Relaxed structures: YScGa

The outermost plane of Ga on both faces of a (100) film of YScGa was replaced by Al, Cd or In. The film has 12 atoms in its cell. They relaxed, at the in-plane lattice that an earlier step gave it.

A (100) film of YScGa, about 8 Å thick (on the ordered crystal's own axes), relaxed in PBEsol:
12
Lattice="4.4603 0 0 0 8.1626 0 0 0 20.1297" pbc="T T F"
Ga 1.115 3.246 6.856
Sc 3.345 4.676 7.02
Y 3.345 1.531 8.046
Y 1.115 6.602 8.4
Sc 1.115 3.489 9.52
Ga 3.345 4.944 9.893
Ga 1.115 0.863 10.237
Sc 3.345 7.57 10.609
Y 3.345 2.521 11.73
Y 1.115 5.612 12.083
Sc 1.115 0.594 13.11
Ga 3.345 7.327 13.273

A (100) film of YScGa, about 8 Å thick (on the ordered crystal's own axes), with Al for the outermost Ga, relaxed in PBEsol:
12
Lattice="4.4603 0 0 0 8.1626 0 0 0 19.4174" pbc="T T F"
Al 1.115 2.943 6.193
Sc 3.345 4.613 6.746
Y 3.345 1.447 7.749
Y 1.115 6.764 8.151
Sc 1.115 3.595 8.855
Ga 3.345 5.126 9.483
Ga 1.115 1.044 9.934
Sc 3.345 7.676 10.562
Y 3.345 2.683 11.266
Y 1.115 5.528 11.669
Sc 1.115 0.532 12.671
Al 3.345 7.025 13.224

A (100) film of YScGa, about 8 Å thick (on the ordered crystal's own axes), with Cd for the outermost Ga, relaxed in PBEsol:
12
Lattice="4.4603 0 0 0 8.1626 0 0 0 19.4174" pbc="T T F"
Cd 1.115 2.689 6.037
Sc 3.345 4.692 6.773
Y 3.345 1.391 7.842
Y 1.115 6.833 8.192
Sc 1.115 3.681 8.744
Ga 3.345 5.202 9.48
Ga 1.115 1.12 9.937
Sc 3.345 7.762 10.674
Y 3.345 2.752 11.225
Y 1.115 5.472 11.576
Sc 1.115 0.611 12.644
Cd 3.345 6.77 13.381

A (100) film of YScGa, about 8 Å thick (on the ordered crystal's own axes), with In for the outermost Ga, relaxed in PBEsol:
12
Lattice="4.4603 0 0 0 8.1626 0 0 0 19.4174" pbc="T T F"
In 1.115 2.818 6.006
Sc 3.345 4.644 6.741
Y 3.345 1.413 7.775
Y 1.115 6.811 8.188
Sc 1.115 3.628 8.792
Ga 3.345 5.174 9.463
Ga 1.115 1.093 9.954
Sc 3.345 7.709 10.625
Y 3.345 2.73 11.229
Y 1.115 5.494 11.642
Sc 1.115 0.563 12.676
In 3.345 6.899 13.412
